Relaxed crystal structures

W2SiS6 (P-3m1), relaxed in r2SCAN+rVV10:
{"group": "P-3m1", "cell": {"a": 3.204, "c": 18.337}, "sites": [["Si", "1a", 0, 0, 0], ["S", "2d", "1/3", "2/3", 0.0725], ["S", "2d", "1/3", "2/3", 0.7542], ["W", "2d", "1/3", "2/3", 0.3304], ["S", "2d", "1/3", "2/3", 0.585]]}

W2SiSe4S2 (P-3m1), relaxed in r2SCAN+rVV10:
{"group": "P-3m1", "cell": {"a": 3.294, "c": 18.979}, "sites": [["Si", "1a", 0, 0, 0], ["S", "2d", "1/3", "2/3", 0.069], ["Se", "2d", "1/3", "2/3", 0.7613], ["W", "2d", "1/3", "2/3", 0.3266], ["Se", "2d", "1/3", "2/3", 0.5855]]}

Mo2SiSe4S2 (P-3m1), relaxed in r2SCAN+rVV10:
{"group": "P-3m1", "cell": {"a": 3.298, "c": 18.927}, "sites": [["Si", "1a", 0, 0, 0], ["S", "2d", "1/3", "2/3", 0.0692], ["Se", "2d", "1/3", "2/3", 0.7609], ["Mo", "2d", "1/3", "2/3", 0.3268], ["Se", "2d", "1/3", "2/3", 0.5855]]}

NiW2S6 (P-3m1), relaxed in r2SCAN+rVV10:
{"group": "P-3m1", "cell": {"a": 3.207, "c": 17.985}, "sites": [["Ni", "1a", 0, 0, 0], ["S", "2d", "1/3", "2/3", 0.0682], ["S", "2d", "1/3", "2/3", 0.7589], ["W", "2d", "1/3", "2/3", 0.3272], ["S", "2d", "1/3", "2/3", 0.5866]]}

Mo2SiS6 (P-3m1), relaxed in r2SCAN+rVV10:
{"group": "P-3m1", "cell": {"a": 3.208, "c": 18.271}, "sites": [["Si", "1a", 0, 0, 0], ["S", "2d", "1/3", "2/3", 0.0727], ["S", "2d", "1/3", "2/3", 0.7539], ["Mo", "2d", "1/3", "2/3", 0.3306], ["S", "2d", "1/3", "2/3", 0.5849]]}

Mo2SiSe4S2 (P-3m1), relaxed in HSE06+D3:
{"group": "P-3m1", "cell": {"a": 3.235, "c": 18.082}, "sites": [["Si", "1a", 0, 0, 0], ["S", "2d", "1/3", "2/3", 0.0721], ["Se", "2d", "1/3", "2/3", 0.7642], ["Mo", "2d", "1/3", "2/3", 0.3273], ["Se", "2d", "1/3", "2/3", 0.5812]]}

GeW2S6 (P-3m1), relaxed in r2SCAN+rVV10:
{"group": "P-3m1", "cell": {"a": 3.242, "c": 18.399}, "sites": [["Ge", "1a", 0, 0, 0], ["S", "2d", "1/3", "2/3", 0.0772], ["S", "2d", "1/3", "2/3", 0.7519], ["W", "2d", "1/3", "2/3", 0.3318], ["S", "2d", "1/3", "2/3", 0.5846]]}

Mo2SiSe2S4 (P-3m1), relaxed in r2SCAN+rVV10:
{"group": "P-3m1", "cell": {"a": 3.253, "c": 18.61}, "sites": [["Si", "1a", 0, 0, 0], ["S", "2d", "1/3", "2/3", 0.0709], ["Se", "2d", "1/3", "2/3", 0.7548], ["Mo", "2d", "1/3", "2/3", 0.3358], ["S", "2d", "1/3", "2/3", 0.5826]]}

Mo2SiSe2S4 (P21/m), relaxed in r2SCAN+rVV10:
{"group": "P2_1/m", "cell": {"a": 18.733, "b": 3.252, "c": 5.626, "beta": 89.61}, "sites": [["Si", "2e", 0.0003, 0.25, 0.2498], ["S", "2e", 0.0703, 0.25, 0.5826], ["S", "2e", 0.9294, 0.25, 0.9191], ["S", "2e", 0.2477, 0.25, 0.912], ["Se", "2e", 0.7626, 0.25, 0.5875], ["Mo", "2e", 0.328, 0.25, 0.5769], ["Mo", "2e", 0.6718, 0.25, 0.9229], ["Se", "2e", 0.4187, 0.25, 0.9079], ["S", "2e", 0.5915, 0.25, 0.5914]]}

Mo2SiSe2S4 (P21/c), relaxed in r2SCAN+rVV10:
{"group": "P2_1/c", "cell": {"a": 22.56, "b": 6.455, "c": 5.593, "beta": 87.13}, "sites": [["Si", "4e", 0.094, 0.2495, -0.0193], ["S", "4e", 0.0452, 0.0664, 0.241], ["S", "4e", 0.1437, 0.4303, 0.2204], ["S", "4e", 0.2904, 0.1268, 0.4503], ["Se", "4e", 0.2809, 0.6233, 0.4554], ["Mo", "4e", 0.3576, 0.125, 0.1045], ["Mo", "4e", 0.3566, 0.6248, 0.1055], ["Se", "4e", 0.4331, 0.1233, 0.423], ["S", "4e", 0.424, 0.6267, 0.4247]]}
